Relaxed point defects in Cd2SiO4 (Fddd)

Each is one defect in a periodic cell, named by the atoms that it adds and removes. Nearby atoms may have rearranged, and its site needn't be the most stable one. Unless it was free, the lattice is the bulk crystal's, which may come from another functional.

One O vacancy (Cd24O47Si12), relaxed in r2SCAN:
83
Lattice="-9.0199 5.9353 0 -18.0397 0 0 -6.0132 0 9.8143" pbc="T T T"
O -10.291 0.607 0.145
O -16.347 0.602 0.216
O -4.299 0.623 0.244
O -18.238 2.323 0.188
O -6.202 2.354 0.189
O -12.316 2.201 0.318
Cd -24.789 4.445 0.599
Cd -18.781 4.423 0.566
Cd -12.774 4.401 0.583
Si -11.337 1.255 1.242
Si -17.308 1.463 1.229
Si -5.222 1.553 1.237
Cd -9.819 4.365 1.899
Cd -15.77 4.491 1.863
Cd -21.649 4.755 1.878
O -18.236 0.568 2.238
O -16.398 2.38 2.244
O -22.345 2.512 2.198
O -6.142 0.666 2.276
O -10.491 2.159 2.336
O -19.636 3.537 2.647
O -13.727 3.566 2.681
O -7.728 3.59 2.67
O -17.81 5.33 2.663
O -11.842 5.301 2.656
O -23.883 5.37 2.668
Cd -20.337 1.495 2.982
Cd -14.376 1.527 3.061
Cd -8.252 1.48 3.05
Si -18.755 4.449 3.674
Si -24.82 4.478 3.683
Si -12.785 4.452 3.696
Cd -17.347 1.498 4.319
Cd -5.253 1.511 4.313
Cd -11.247 1.505 4.423
O -23.888 3.597 4.704
O -17.835 3.607 4.739
O -11.843 3.593 4.725
O -19.742 5.326 4.651
O -13.719 5.339 4.704
O -25.753 5.353 4.704
O -19.388 0.615 5.089
O -13.327 0.639 5.083
O -7.32 0.612 5.117
O -21.245 2.372 5.096
O -15.235 2.355 5.124
O -9.186 2.37 5.119
Cd -27.805 4.471 5.488
Cd -21.81 4.46 5.472
Cd -15.772 4.457 5.517
Si -20.315 1.49 6.117
Si -14.28 1.482 6.131
Si -8.258 1.481 6.14
Cd -24.81 4.438 6.786
Cd -18.791 4.441 6.778
Cd -12.769 4.448 6.798
O -21.257 0.614 7.135
O -15.191 0.577 7.142
O -9.202 0.596 7.145
O -19.372 2.353 7.144
O -25.363 2.348 7.165
O -13.354 2.36 7.158
O -10.696 3.544 7.54
O -26.897 5.325 7.543
O -16.73 3.538 7.603
O -22.72 3.564 7.57
O -20.865 5.331 7.55
O -14.862 5.296 7.6
Cd -23.315 1.47 7.945
Cd -17.295 1.459 7.954
Cd -11.267 1.471 7.971
Si -27.814 4.426 8.57
Si -21.784 4.446 8.582
Si -15.8 4.422 8.622
Cd -20.332 1.459 9.214
Cd -14.265 1.479 9.228
Cd -8.276 1.469 9.249
O -26.846 3.578 9.571
O -20.827 3.584 9.598
O -28.783 5.29 9.567
O -22.713 5.313 9.619
O -16.765 5.288 9.625
O -14.876 3.563 9.67
